Relaxed structures from a DFT study of an O vacancy in amorphous In-Ga oxide (In:Ga = 1:5)

They can include metastable forms and reference structures, such as a clean host or a free molecule. Learned potentials proposed many of the starting structures, and made any amorphous part.

A periodic cell (Ga60In12O107, charge +2), relaxed in r2SCAN:
179
Lattice="12.9408 0 0 0 12.9408 0 0 0 12.9408" pbc="T T T"
O 9.634 12.268 0.122
In 12.233 8.228 0.181
Ga 6.227 5.173 0.257
Ga 10.106 1.17 0.393
O 5.895 2.021 0.427
O 2.846 2.264 0.417
Ga 7.903 8.35 0.406
O 6.251 11.557 0.413
O 8.364 1.701 0.493
Ga 5.114 10.111 0.552
In 2.681 0.254 0.771
O 1.246 8.509 0.813
O 7.643 4.215 0.917
O 8.396 10.043 0.851
Ga 5.614 0.243 1.053
O 0.178 3.409 1.139
O 0.051 6.193 1.088
O 11.727 0.585 1.176
Ga 9.482 4.259 1.266
O 10.515 2.776 1.37
O 10.594 8.252 1.41
O 11.834 10.819 1.393
O 1.402 11.805 1.441
Ga 1.956 3.421 1.531
Ga 2.012 6.818 1.519
O 2.852 5.058 1.557
Ga 7.146 2.487 1.812
O 8.031 7.133 1.758
In 2.31 9.975 1.849
O 5.592 5.932 1.864
Ga 12.105 2.201 2.175
O 10.421 5.536 2.171
In 9.989 10.142 2.198
O 4.209 12.939 2.228
O 4.508 10.297 2.279
Ga 12.712 12.345 2.251
O 6.905 0.681 2.464
Ga 4.349 4.841 2.739
O 3.099 8.027 2.673
O 0.649 1.136 2.758
Ga 9.719 7.231 2.817
Ga 12.222 5.897 2.852
O 5.279 3.222 2.957
O 8.352 3.096 3.11
Ga 6.776 6.806 3.115
O 2.1 3.232 3.365
O 1.173 6.508 3.382
O 9.666 11.862 3.434
Ga 4.417 8.956 3.649
Ga 7.945 12.612 3.59
O 9.214 8.898 3.722
O 1.274 9.712 3.711
Ga 4.91 11.886 3.68
O 6.141 8.389 3.79
O 11.37 7.224 3.889
O 6.722 11.309 3.939
O 11.232 2.128 3.974
O 12.657 4.517 4.074
O 12.38 11.861 4.051
O 8.512 6.265 4.199
Ga 1.59 1.633 4.291
Ga 9.454 2.205 4.34
Ga 1.62 4.838 4.325
O 3.46 5.27 4.308
Ga 1.774 8.023 4.368
Ga 4.791 2.236 4.452
O 6.024 5.737 4.54
In 7.44 4.271 4.61
O 4.123 10.519 4.677
In 7.578 9.606 4.835
Ga 1.018 11.228 4.788
O 2.03 12.816 4.849
O 4.839 0.417 4.862
O 8.438 0.805 5.025
Ga 10.763 11.515 5.003
Ga 12.084 3.197 5.25
O 3.462 8.157 5.286
Ga 11.753 8.193 5.378
O 3.208 2.234 5.489
O 6.18 2.862 5.527
O 9.164 3.582 5.527
In 4.447 6.361 5.718
O 0.681 2.348 5.761
O 11.567 9.983 5.814
Ga 8.833 6.841 5.912
O 0.526 7.599 5.871
O 8.999 10.816 5.945
Ga 3.323 0.357 6.122
O 1.552 4.91 6.245
O 1.724 10.488 6.262
O 7.527 8.048 6.375
Ga 3.703 10.009 6.407
O 10.611 12.796 6.433
O 10.356 7.727 6.622
Ga 8.668 12.533 6.596
Ga 6.781 1.717 6.786
O 6.826 12.79 6.803
O 11.35 3.408 6.901
Ga 2.002 3.119 7.001
O 5.675 9.903 7.103
O 3.899 11.855 7.126
Ga 0.691 6.243 7.191
O 9.054 5.6 7.307
Ga 9.518 3.735 7.372
In 10.264 9.731 7.587
O 4.42 6.545 7.737
Ga 5.613 11.696 7.691
O 2.513 1.251 7.771
O 8.098 2.597 7.837
O 3.65 3.684 7.91
O 3.035 9.146 7.933
Ga 6.922 8.815 7.961
Ga 1.398 10.005 7.954
O 5.699 1.888 8.273
O 12.058 6.13 8.292
Ga 10.805 12.836 8.301
Ga 10.256 6.593 8.378
O 8.278 9.965 8.473
O 8.92 12.787 8.512
Ga 12.074 3.06 8.61
O 0.933 3.439 8.604
O 12.853 9.174 8.572
O 1.633 6.741 8.723
Ga 4.531 4.996 8.79
Ga 3.973 2.039 8.889
Ga 3.268 7.588 8.896
O 11.037 11.148 8.947
O 11.855 1.189 9.007
O 6.347 4.644 9.146
O 1.302 11.462 9.138
O 10.405 3.688 9.163
Ga 2.093 0.131 9.316
Ga 6.938 2.856 9.343
O 10.401 8.279 9.334
O 6.609 7.664 9.403
Ga 7.995 11.543 9.548
O 6.128 11.687 9.456
O 3.895 0.267 9.661
In 12.873 7.45 9.789
O 9.162 5.941 9.905
Ga 7.329 6.006 9.934
In 12.642 10.59 10.23
O 4.021 6.01 10.251
Ga 1.484 3.14 10.435
O 3.383 2.926 10.486
O 3.61 8.592 10.464
O 1.236 1.201 10.584
Ga 5.393 0.004 10.728
O 5.803 1.969 10.796
O 8.137 3.001 10.791
Ga 9.678 9.177 10.806
Ga 12.291 1.154 10.886
Ga 9.978 3.217 10.881
O 12.5 3.177 10.908
O 8.495 10.554 11.028
In 5.313 7.703 11.163
O 0.748 8.833 11.202
O 7.31 12.873 11.369
Ga 9.965 6.286 11.528
O 11.804 6.661 11.508
O 12.329 12.288 11.474
O 10.553 1.588 11.551
O 1.607 4.643 11.62
O 6.716 6.193 11.722
O 11.2 9.796 11.75
Ga 7.342 1.735 11.937
Ga 3.269 5.362 11.87
O 9.024 7.821 11.929
Ga 2.438 8.662 11.993
Ga 4.365 2.457 12.124
O 10.193 4.594 12.28
O 4.351 0.292 12.351
O 4.702 4.328 12.504
In 12.577 4.699 12.497
Ga 8.002 11.491 12.607
O 3.053 7.002 12.716
Ga 11.256 11.487 12.717
O 6.117 8.715 12.803
O 3.371 10.05 12.842

A periodic cell (Ga60In12O107, charge +2), relaxed in HSE06:
179
Lattice="12.9408 0 0 0 12.9408 0 0 0 12.9408" pbc="T T T"
O 9.641 12.271 0.099
In 12.245 8.211 0.169
Ga 6.232 5.166 0.266
Ga 10.121 1.17 0.379
O 5.911 2.016 0.444
Ga 7.904 8.35 0.394
O 6.257 11.539 0.402
O 8.384 1.701 0.471
O 2.854 2.249 0.454
Ga 5.113 10.102 0.55
In 2.72 0.243 0.795
O 1.239 8.505 0.821
O 8.42 10.038 0.823
O 7.664 4.212 0.904
Ga 5.646 0.229 1.054
O 0.052 6.185 1.083
O 11.724 0.596 1.186
O 0.18 3.411 1.153
Ga 9.505 4.281 1.22
O 10.505 2.782 1.366
O 10.62 8.254 1.403
O 11.832 10.84 1.382
Ga 2.01 6.813 1.521
O 1.427 11.82 1.467
Ga 1.955 3.411 1.556
O 2.844 5.049 1.58
Ga 7.2 2.464 1.789
O 8.029 7.145 1.752
In 2.306 9.969 1.841
O 5.612 5.905 1.887
Ga 12.091 2.208 2.18
O 10.423 5.544 2.159
In 10.002 10.133 2.176
O 4.248 12.918 2.228
O 4.498 10.282 2.271
Ga 12.716 12.352 2.251
O 6.954 0.657 2.435
O 3.095 8.025 2.674
O 0.619 1.144 2.788
Ga 4.339 4.84 2.752
Ga 12.221 5.904 2.85
Ga 9.72 7.233 2.803
O 5.245 3.229 3
O 8.318 3.087 3.132
Ga 6.788 6.804 3.125
O 2.083 3.232 3.389
O 1.17 6.511 3.381
O 9.671 11.827 3.43
Ga 4.416 8.957 3.643
Ga 7.964 12.597 3.584
O 9.211 8.901 3.689
O 1.303 9.721 3.712
Ga 4.919 11.89 3.698
O 6.141 8.389 3.783
O 11.365 7.228 3.881
O 6.727 11.312 3.947
O 11.21 2.167 3.975
O 12.388 11.84 4.045
O 12.654 4.537 4.083
O 8.503 6.269 4.191
Ga 1.564 1.638 4.313
Ga 1.616 4.847 4.333
O 3.455 5.285 4.321
Ga 9.437 2.221 4.354
Ga 1.779 8.025 4.358
Ga 4.768 2.245 4.482
In 7.396 4.252 4.607
O 6.034 5.755 4.574
O 4.134 10.516 4.678
In 7.593 9.6 4.803
Ga 1.028 11.229 4.787
O 4.81 0.424 4.866
O 2.012 12.828 4.869
O 8.459 0.786 5.009
Ga 10.768 11.507 4.994
Ga 12.079 3.214 5.246
O 3.463 8.159 5.277
Ga 11.745 8.184 5.376
O 3.189 2.237 5.516
O 9.111 3.584 5.542
O 6.165 2.852 5.552
In 4.446 6.378 5.713
O 0.663 2.358 5.778
O 11.539 9.968 5.808
Ga 8.818 6.836 5.905
O 0.52 7.598 5.858
O 8.982 10.812 5.936
Ga 3.308 0.362 6.134
O 1.537 4.909 6.252
O 1.724 10.496 6.269
O 7.53 8.064 6.36
Ga 3.706 10.019 6.409
O 10.61 12.778 6.42
O 10.342 7.727 6.61
Ga 8.663 12.531 6.579
Ga 6.769 1.731 6.824
O 6.825 12.811 6.813
O 11.322 3.408 6.887
Ga 1.998 3.122 7.012
O 5.66 9.908 7.125
O 3.904 11.861 7.124
Ga 0.691 6.256 7.187
O 9.059 5.612 7.307
Ga 9.5 3.748 7.376
In 10.235 9.735 7.567
O 4.412 6.539 7.728
Ga 5.614 11.702 7.691
O 2.517 1.247 7.79
O 8.089 2.608 7.86
O 3.631 3.685 7.946
Ga 6.915 8.816 7.948
O 3.038 9.146 7.928
Ga 1.41 10.012 7.961
O 5.69 1.911 8.303
O 12.062 6.162 8.287
Ga 10.809 12.82 8.28
Ga 10.261 6.613 8.365
O 8.265 9.965 8.457
O 8.929 12.768 8.493
Ga 12.061 3.039 8.578
O 0.913 3.424 8.608
O 12.883 9.17 8.596
O 1.638 6.745 8.717
Ga 4.537 5.002 8.787
Ga 3.963 2.042 8.915
Ga 3.27 7.589 8.888
O 11.056 11.133 8.909
O 11.836 1.184 8.998
O 1.309 11.457 9.15
O 10.415 3.688 9.16
O 6.35 4.658 9.153
Ga 2.097 0.125 9.326
O 10.38 8.295 9.315
Ga 6.932 2.875 9.361
O 6.609 7.666 9.396
Ga 7.995 11.535 9.526
O 6.136 11.711 9.45
O 3.896 0.267 9.679
In 12.896 7.448 9.791
Ga 7.334 6.017 9.94
O 9.165 5.952 9.896
In 12.64 10.586 10.219
O 4.029 6.005 10.251
Ga 1.472 3.131 10.436
O 3.369 2.906 10.515
O 3.614 8.57 10.467
O 1.223 1.196 10.569
Ga 5.397 0.015 10.736
O 5.801 1.979 10.815
O 8.145 2.995 10.791
Ga 9.685 9.179 10.802
Ga 12.288 1.15 10.872
Ga 9.987 3.217 10.874
O 12.508 3.169 10.936
O 8.51 10.564 11.008
In 5.324 7.706 11.149
O 0.751 8.821 11.211
O 7.297 12.877 11.381
O 10.56 1.593 11.544
Ga 9.985 6.293 11.506
O 11.818 6.664 11.497
O 12.32 12.282 11.454
O 1.611 4.64 11.611
O 6.704 6.191 11.723
O 11.21 9.794 11.737
Ga 7.345 1.735 11.932
Ga 3.273 5.356 11.861
O 9.034 7.819 11.921
Ga 2.44 8.648 11.994
Ga 4.364 2.455 12.148
O 10.205 4.605 12.262
O 4.363 0.295 12.365
O 4.7 4.328 12.518
In 12.602 4.689 12.5
Ga 8.01 11.489 12.591
O 3.03 6.985 12.718
Ga 11.257 11.481 12.701
O 6.119 8.715 12.786
O 3.37 10.032 12.842

A periodic cell (Ga60In12O107, charge +2), relaxed in r2SCAN:
179
Lattice="12.9408 0 0 0 12.9408 0 0 0 12.9408" pbc="T T T"
O 9.512 12.313 0.111
O 4.139 12.635 0.149
In 12.162 8.287 0.183
Ga 6.153 5.445 0.258
Ga 4.79 10.854 0.269
O 5.742 2.029 0.442
Ga 10.02 1.183 0.453
O 8.225 1.716 0.515
O 2.947 2.321 0.54
Ga 7.825 8.28 0.466
O 5.921 8.594 0.462
O 8.408 9.986 0.594
O 7.565 4.351 0.815
O 1.102 8.498 0.902
O 6.487 11.764 0.944
Ga 5.564 0.376 1.246
O 0.222 3.421 1.214
O 0.068 6.145 1.178
O 11.708 10.736 1.247
In 2.531 0.425 1.281
O 11.714 0.565 1.296
Ga 9.452 4.253 1.349
O 10.512 2.741 1.411
O 10.517 8.231 1.375
Ga 1.953 6.794 1.504
Ga 7.067 2.712 1.738
Ga 2.001 3.455 1.672
O 2.862 5.088 1.674
O 8.11 7.019 1.747
O 1.378 11.743 1.672
O 5.56 6.145 1.946
In 2.245 9.881 1.934
Ga 4.972 8.425 2.103
In 9.844 10.125 2.097
Ga 12.194 2.161 2.18
O 10.499 5.488 2.209
O 4.46 10.34 2.162
Ga 12.587 12.134 2.165
O 3.239 7.96 2.408
O 0.977 1.256 2.679
O 4.357 0.282 2.781
O 6.744 1.051 2.786
Ga 4.35 4.942 2.818
Ga 9.799 7.2 2.804
O 5.422 3.378 2.864
Ga 12.301 5.863 2.924
O 8.454 3.271 2.992
Ga 6.984 6.763 3.224
O 9.582 11.879 3.242
O 2.315 3.313 3.533
O 1.275 6.567 3.474
Ga 4.955 11.517 3.474
Ga 7.931 12.714 3.5
O 6.127 8.372 3.588
O 9.166 8.899 3.67
O 1.226 9.639 3.799
Ga 5.095 1.849 3.942
O 11.434 7.255 3.855
O 6.726 11.385 3.934
O 12.241 11.774 3.94
O 11.433 2.184 3.98
Ga 9.616 2.324 4.198
O 12.801 4.568 4.2
O 8.64 6.268 4.196
Ga 1.828 1.618 4.345
O 3.582 5.446 4.423
Ga 1.766 4.915 4.476
Ga 1.813 8.035 4.507
In 7.418 4.146 4.642
O 6.178 5.74 4.609
O 8.65 0.873 4.842
In 7.533 9.616 4.792
Ga 0.766 11.098 4.894
O 3.97 11.217 4.942
Ga 10.648 11.488 4.902
O 1.602 12.779 5.048
O 3.665 1.417 5.086
O 6.194 2.586 5.309
Ga 12.309 3.181 5.324
O 3.457 8.34 5.314
Ga 11.798 8.195 5.352
O 9.222 3.593 5.477
In 4.673 6.713 5.621
O 0.996 2.432 5.838
O 11.664 10.024 5.752
O 8.97 10.928 5.766
Ga 8.905 6.864 5.903
O 0.528 7.61 5.939
Ga 3.217 12.72 5.905
O 7.478 7.979 6.278
Ga 3.706 9.92 6.336
O 1.74 10.497 6.334
O 10.69 12.802 6.335
O 1.602 4.935 6.396
Ga 8.712 12.666 6.416
O 6.81 12.92 6.507
O 10.404 7.78 6.595
O 5.808 9.937 6.778
Ga 6.691 1.814 6.862
O 11.41 3.318 6.91
Ga 2.015 3.144 7.312
Ga 9.556 3.746 7.329
O 9.128 5.614 7.272
Ga 0.698 6.272 7.267
Ga 5.708 11.727 7.392
O 3.911 11.911 7.38
O 4.472 6.622 7.654
In 10.6 9.679 7.656
O 8.012 2.789 7.778
Ga 6.99 8.883 7.841
O 3.767 3.603 7.9
O 3.17 9.184 8.004
O 2.57 1.349 8.1
Ga 1.522 10.025 8.064
Ga 10.844 12.899 8.186
O 12.036 6.14 8.338
O 8.5 9.871 8.286
O 8.936 12.864 8.323
O 5.784 1.833 8.436
Ga 10.222 6.536 8.464
Ga 4.56 5.044 8.645
O 12.838 9.28 8.55
Ga 12.047 3.104 8.687
O 0.886 3.544 8.756
O 1.577 6.915 8.755
O 11.816 1.23 9.04
Ga 3.318 7.553 8.953
O 11.035 11.251 8.963
Ga 4.082 1.999 9.111
O 6.367 4.813 9.138
O 6.37 11.577 9.081
O 10.381 3.765 9.164
Ga 8.214 11.448 9.273
O 1.398 11.462 9.271
Ga 6.95 3.023 9.412
O 6.585 7.943 9.408
O 10.462 8.234 9.395
Ga 2.184 0.143 9.509
In 12.783 7.514 9.815
O 9.03 5.995 9.937
Ga 7.178 6.246 10
O 3.988 0.222 10.074
O 3.849 5.963 10.054
In 12.655 10.655 10.261
O 3.556 8.541 10.541
O 3.308 2.936 10.578
Ga 1.427 3.118 10.556
Ga 5.457 12.213 10.591
O 1.177 1.204 10.704
O 8.227 2.857 10.752
Ga 9.605 9.166 10.816
Ga 12.24 1.139 10.931
O 5.769 2.45 10.895
Ga 10.025 3.209 10.913
O 8.557 10.681 10.904
O 12.389 3.193 10.962
O 0.656 8.878 11.22
In 5.466 8.483 11.252
O 7.032 12.891 11.4
O 5.594 10.59 11.528
O 12.258 12.287 11.52
O 10.533 1.565 11.628
Ga 9.908 6.276 11.555
O 11.749 6.67 11.567
O 1.558 4.62 11.685
Ga 3.201 5.476 11.708
O 6.525 6.559 11.736
O 11.132 9.791 11.691
Ga 7.191 1.75 11.904
O 8.928 7.813 11.916
Ga 2.335 8.64 12.006
Ga 4.367 2.755 12.173
O 10.157 4.593 12.318
O 4.638 4.58 12.543
In 12.55 4.719 12.574
Ga 7.841 11.534 12.563
Ga 11.058 11.457 12.61
O 2.79 6.961 12.679
O 3.171 9.967 12.927

A periodic cell (Ga60In12O107, charge +2), relaxed in HSE06:
179
Lattice="12.9408 0 0 0 12.9408 0 0 0 12.9408" pbc="T T T"
O 9.523 12.315 0.094
In 12.163 8.278 0.179
Ga 4.762 10.873 0.246
O 4.121 12.645 0.165
Ga 6.165 5.441 0.254
O 5.936 8.571 0.439
Ga 10.02 1.184 0.45
O 8.222 1.698 0.514
O 5.743 2.025 0.456
Ga 7.839 8.282 0.468
O 2.949 2.313 0.565
O 8.413 9.99 0.596
O 7.577 4.341 0.808
O 1.085 8.492 0.906
O 6.473 11.761 0.916
Ga 5.565 0.371 1.247
O 0.214 3.413 1.214
O 0.073 6.128 1.188
O 11.705 10.75 1.248
In 2.531 0.426 1.306
O 11.705 0.566 1.324
Ga 9.456 4.26 1.344
O 10.498 2.74 1.412
O 10.53 8.236 1.372
Ga 1.954 6.794 1.502
Ga 7.081 2.701 1.736
Ga 1.989 3.45 1.677
O 2.856 5.081 1.674
O 8.114 7.025 1.748
O 1.385 11.747 1.712
In 2.238 9.87 1.916
O 5.583 6.114 1.955
Ga 4.984 8.444 2.078
In 9.854 10.126 2.085
O 4.46 10.342 2.137
Ga 12.182 2.165 2.186
O 10.496 5.49 2.21
Ga 12.583 12.131 2.179
O 3.257 7.965 2.363
O 0.979 1.267 2.687
O 4.375 0.267 2.784
O 6.754 1.041 2.79
Ga 4.348 4.931 2.8
Ga 9.8 7.204 2.8
O 5.436 3.378 2.883
Ga 12.296 5.865 2.926
O 8.442 3.275 3.001
Ga 6.985 6.768 3.226
O 9.584 11.864 3.242
O 2.295 3.321 3.535
O 1.295 6.575 3.483
O 6.151 8.392 3.544
Ga 4.963 11.498 3.46
Ga 7.942 12.707 3.516
O 9.186 8.91 3.651
O 1.258 9.642 3.793
Ga 5.114 1.836 3.937
O 11.435 7.256 3.854
O 6.73 11.378 3.925
O 11.418 2.218 3.983
O 12.247 11.744 3.953
Ga 9.602 2.344 4.213
O 12.8 4.585 4.209
O 8.642 6.289 4.191
Ga 1.83 1.631 4.35
O 3.595 5.416 4.414
Ga 1.766 4.921 4.476
Ga 1.796 8.041 4.528
In 7.374 4.133 4.628
O 6.205 5.773 4.655
O 8.664 0.871 4.844
In 7.56 9.614 4.755
Ga 0.807 11.111 4.868
O 3.981 11.191 4.929
Ga 10.641 11.471 4.909
O 1.619 12.785 5.036
O 3.672 1.408 5.061
O 6.192 2.57 5.32
Ga 12.31 3.195 5.325
O 3.452 8.313 5.325
Ga 11.771 8.181 5.363
O 9.173 3.601 5.486
In 4.637 6.669 5.635
O 8.939 10.947 5.737
O 0.995 2.443 5.841
O 11.605 9.995 5.77
Ga 8.883 6.856 5.905
O 0.509 7.612 5.94
Ga 3.242 12.704 5.863
O 7.496 8.018 6.262
Ga 3.717 9.901 6.339
O 1.741 10.492 6.322
O 10.688 12.78 6.341
O 1.599 4.946 6.395
Ga 8.712 12.666 6.418
O 6.813 12.93 6.528
O 10.392 7.756 6.617
O 5.778 9.933 6.811
Ga 6.686 1.82 6.883
O 11.393 3.324 6.9
Ga 2.008 3.15 7.324
Ga 9.536 3.754 7.331
O 9.116 5.619 7.28
Ga 0.695 6.28 7.269
Ga 5.708 11.726 7.393
O 3.918 11.931 7.355
O 4.465 6.614 7.66
In 10.608 9.667 7.676
O 8.006 2.789 7.796
Ga 6.996 8.892 7.832
O 3.753 3.614 7.914
O 3.155 9.184 8.004
O 2.56 1.367 8.125
Ga 1.519 10.039 8.054
Ga 10.847 12.885 8.185
O 12.038 6.16 8.342
O 8.506 9.879 8.271
O 8.946 12.85 8.321
O 5.772 1.864 8.449
Ga 10.227 6.553 8.447
O 12.843 9.29 8.557
Ga 12.033 3.091 8.672
Ga 4.559 5.043 8.66
O 0.867 3.538 8.756
O 1.57 6.927 8.753
O 11.805 1.226 9.037
Ga 3.312 7.551 8.953
O 11.046 11.244 8.965
Ga 4.071 2.003 9.12
O 6.38 11.588 9.077
O 10.379 3.756 9.162
O 6.365 4.82 9.151
Ga 8.219 11.44 9.269
O 1.396 11.47 9.264
Ga 6.946 3.032 9.428
O 6.6 7.947 9.402
O 10.464 8.244 9.402
Ga 2.185 0.147 9.514
In 12.787 7.528 9.812
O 9.041 6.013 9.931
Ga 7.19 6.252 9.996
O 3.991 0.217 10.069
O 3.823 5.951 10.053
In 12.665 10.661 10.261
O 3.579 8.52 10.544
O 3.305 2.924 10.595
Ga 1.421 3.112 10.553
Ga 5.462 12.211 10.58
O 1.17 1.204 10.7
O 8.232 2.848 10.756
Ga 9.618 9.172 10.831
Ga 12.238 1.143 10.924
O 5.775 2.461 10.916
Ga 10.029 3.21 10.913
O 8.554 10.674 10.9
O 12.39 3.192 10.97
In 5.486 8.485 11.241
O 0.665 8.885 11.208
O 7.027 12.888 11.402
Ga 9.925 6.282 11.543
O 5.559 10.588 11.512
O 12.26 12.29 11.511
O 10.542 1.574 11.634
O 11.763 6.682 11.568
O 1.557 4.605 11.687
Ga 3.195 5.47 11.711
O 6.529 6.55 11.725
O 11.146 9.796 11.695
Ga 7.193 1.744 11.905
O 8.941 7.814 11.918
Ga 2.341 8.635 11.99
Ga 4.367 2.759 12.188
O 10.17 4.603 12.306
O 4.637 4.585 12.549
In 12.564 4.713 12.574
Ga 7.85 11.539 12.564
Ga 11.071 11.462 12.608
O 2.752 6.953 12.664
O 3.15 9.971 12.917

A periodic cell (Ga60In12O107, charge +2), relaxed in r2SCAN:
179
Lattice="12.9408 0 0 0 12.9408 0 0 0 12.9408" pbc="T T T"
Ga 4.5 10.829 0.126
O 9.614 12.309 0.11
In 12.159 8.226 0.178
O 4.287 12.651 0.165
Ga 6.145 5.429 0.253
O 5.953 8.469 0.402
Ga 10.066 1.176 0.466
O 5.764 2.02 0.485
O 2.965 2.279 0.532
Ga 7.85 8.241 0.453
O 8.28 1.762 0.577
O 8.382 9.962 0.633
O 7.552 4.345 0.83
O 1.073 8.453 0.948
O 0.259 3.374 1.192
O 0.058 6.097 1.157
O 11.767 0.532 1.32
O 11.755 10.677 1.273
In 2.602 0.412 1.377
Ga 5.626 0.373 1.361
O 10.582 2.727 1.402
Ga 9.445 4.187 1.361
O 10.493 8.172 1.352
O 7.061 12.155 1.372
Ga 1.947 6.792 1.496
Ga 2.033 3.454 1.642
O 2.868 5.101 1.649
Ga 7.035 2.745 1.802
O 8.1 6.989 1.754
O 1.433 11.742 1.791
O 5.545 6.151 1.926
Ga 5.009 8.429 2.046
In 2.216 9.839 1.99
O 4.577 10.351 1.95
In 9.867 10.029 2.122
Ga 12.243 2.131 2.197
O 10.49 5.451 2.188
Ga 12.598 12.086 2.2
O 3.268 7.99 2.352
O 1.032 1.262 2.719
O 4.306 0.226 2.785
Ga 4.346 4.965 2.828
Ga 9.77 7.137 2.796
O 6.629 1.189 2.941
O 5.4 3.425 2.889
Ga 12.28 5.834 2.896
O 8.492 3.278 2.992
Ga 6.959 6.756 3.219
O 9.579 11.74 3.241
Ga 7.829 12.571 3.204
O 1.256 6.58 3.446
O 2.336 3.348 3.506
Ga 4.844 11.444 3.481
O 6.101 8.366 3.578
O 9.116 8.807 3.698
O 11.402 7.216 3.835
O 1.1 9.608 3.799
Ga 5.166 1.915 4.035
O 11.439 2.16 3.978
O 6.605 11.388 4.018
O 12.309 11.81 3.995
Ga 9.596 2.209 4.172
O 12.801 4.559 4.187
O 8.634 6.171 4.203
Ga 1.899 1.665 4.346
Ga 1.756 4.948 4.426
O 3.565 5.47 4.418
Ga 1.726 8.035 4.532
O 3.572 10.842 4.541
O 8.629 0.724 4.639
O 6.16 5.733 4.591
In 7.499 4.192 4.659
In 7.487 9.62 4.83
Ga 0.953 11.2 4.824
Ga 10.65 11.469 4.884
O 3.706 1.511 5.146
O 1.649 12.896 5.21
Ga 12.293 3.167 5.308
Ga 11.717 8.204 5.307
O 6.218 2.713 5.399
O 3.33 8.258 5.395
O 9.218 3.424 5.517
In 4.673 6.739 5.605
O 11.536 9.985 5.744
O 1.048 2.527 5.831
O 8.951 10.883 5.802
Ga 8.9 6.816 5.895
O 0.435 7.633 5.922
Ga 3.525 9.998 6.195
O 7.466 7.886 6.285
Ga 8.679 12.656 6.299
O 10.651 12.831 6.282
Ga 3.047 0.213 6.381
O 1.603 5.066 6.368
O 1.622 10.487 6.364
O 6.815 0.032 6.5
O 10.386 7.714 6.619
O 5.998 9.938 6.714
Ga 6.726 1.847 6.89
O 11.443 3.308 6.919
O 4.021 11.772 7.048
Ga 1.98 3.403 7.228
O 9.137 5.541 7.249
Ga 0.648 6.36 7.257
Ga 5.802 11.678 7.339
Ga 9.573 3.684 7.351
O 4.465 6.577 7.644
In 10.572 9.656 7.639
Ga 7.034 8.83 7.83
O 8.037 2.746 7.866
O 3.705 3.552 7.91
O 2.643 1.1 8.027
O 3.191 9.203 7.959
Ga 1.498 9.934 8.072
Ga 10.809 12.877 8.137
O 12.033 6.094 8.339
O 8.917 12.816 8.272
O 5.756 1.833 8.432
Ga 10.217 6.516 8.425
O 8.531 9.786 8.371
O 12.8 9.235 8.55
Ga 4.538 5.009 8.641
Ga 12.065 3.049 8.694
O 0.918 3.471 8.739
O 1.567 6.965 8.737
Ga 3.334 7.563 8.909
O 11.024 11.238 8.939
O 11.815 1.177 9.017
Ga 4.07 1.933 9.111
O 6.332 4.747 9.145
O 6.387 11.583 9.084
O 10.399 3.705 9.181
O 1.426 11.355 9.312
Ga 8.247 11.415 9.269
O 6.58 7.891 9.388
O 10.477 8.188 9.412
Ga 6.931 2.969 9.461
Ga 2.207 0.016 9.588
In 12.74 7.472 9.824
O 9.027 5.952 9.904
O 3.806 5.939 10.031
Ga 7.176 6.185 9.967
O 4.017 0.133 10.061
In 12.618 10.611 10.243
O 3.586 8.539 10.526
O 3.316 2.856 10.562
Ga 1.446 3.077 10.556
Ga 5.521 12.195 10.625
O 1.199 1.147 10.654
O 8.2 2.829 10.807
Ga 9.59 9.158 10.798
Ga 12.248 1.091 10.903
O 5.766 2.335 10.921
O 12.448 3.128 10.94
Ga 9.996 3.168 10.917
O 8.556 10.686 10.932
In 5.506 8.423 11.231
O 0.616 8.818 11.222
Ga 9.897 6.236 11.53
O 12.304 12.25 11.516
O 10.556 1.545 11.625
O 11.739 6.613 11.568
O 5.578 10.57 11.604
O 7.02 12.845 11.558
O 1.576 4.581 11.684
Ga 3.202 5.464 11.705
O 6.527 6.482 11.692
O 11.124 9.763 11.697
O 8.922 7.785 11.892
Ga 2.306 8.606 11.949
Ga 7.195 1.731 12.002
Ga 4.383 2.711 12.188
O 10.156 4.551 12.299
O 4.637 4.547 12.516
In 12.544 4.661 12.566
Ga 11.133 11.419 12.638
O 2.793 6.965 12.658
Ga 7.93 11.567 12.687
O 2.881 10.081 12.839
